Relaxed structures from a DFT study of a free-standing 1.8 nm thick (110) film of CoAl (Pm-3m); 9 atomic layers

They can include metastable forms, forms that only their symmetry keeps from distorting, and reference structures, such as a clean host or a free molecule. Many lattices were held, and may come from another functional.

A film (9 Al and 9 Co atoms), relaxed in PBEsol:
18
Lattice="2.8232 0 0 0 3.9926 0 0 0 31" pbc="T T F"
Al 1.412 1.996 7.407
Co 0 0 7.604
Al 1.412 0 9.508
Co 0 1.996 9.529
Co 0 0 11.521
Al 1.412 1.996 11.498
Al 1.412 0 13.501
Co 0 1.996 13.51
Co 0 0 15.5
Al 1.412 1.996 15.5
Al 1.412 0 17.499
Co 0 1.996 17.49
Co 0 0 19.479
Al 1.412 1.996 19.502
Al 1.412 0 21.492
Co 0 1.996 21.471
Co 0 0 23.396
Al 1.412 1.996 23.593
